Relaxed structures: AgAl with Zn on 5 of 10 Al sites

The cell and atoms relaxed within their starting symmetry. The learned potential PET-MAD chose the sites of any additives.

The crystal (Ag2AlZn), relaxed in r2SCAN:
{"group": "R3m", "cell": {"a": 2.893, "c": 26.834}, "sites": [["Ag", "3a", 0, 0, 0.1222], ["Ag", "3a", 0, 0, 0.8782], ["Al", "3a", 0, 0, 0.3732], ["Zn", "3a", 0, 0, 0.6263]]}
